Relaxed crystal structures

Zn2GeSiAs4 (P2221), relaxed in r2SCAN+rVV10:
{"group": "P222_1", "cell": {"a": 11.022, "b": 5.619, "c": 5.619}, "sites": [["Zn", "2a", 0.8724, 0, 0], ["Zn", "2b", 0.6225, 0.5, 0], ["Si", "2a", 0.3768, 0, 0], ["Ge", "2b", 0.1267, 0.5, 0], ["As", "2c", 0, 0.2508, 0.25], ["As", "2d", 0.5, 0.2379, 0.25], ["As", "4e", 0.7452, 0.2457, 0.7434]]}

ZnGeAs2 (Pna21), relaxed in r2SCAN+rVV10:
{"group": "Pna2_1", "cell": {"a": 6.846, "b": 7.95, "c": 6.546}, "sites": [["Zn", "4a", 0.0887, 0.6242, 0], ["Ge", "4a", 0.0777, 0.1266, -0.0015], ["As", "4a", 0.0777, 0.1258, 0.3721], ["As", "4a", 0.0877, 0.6234, 0.3737]]}
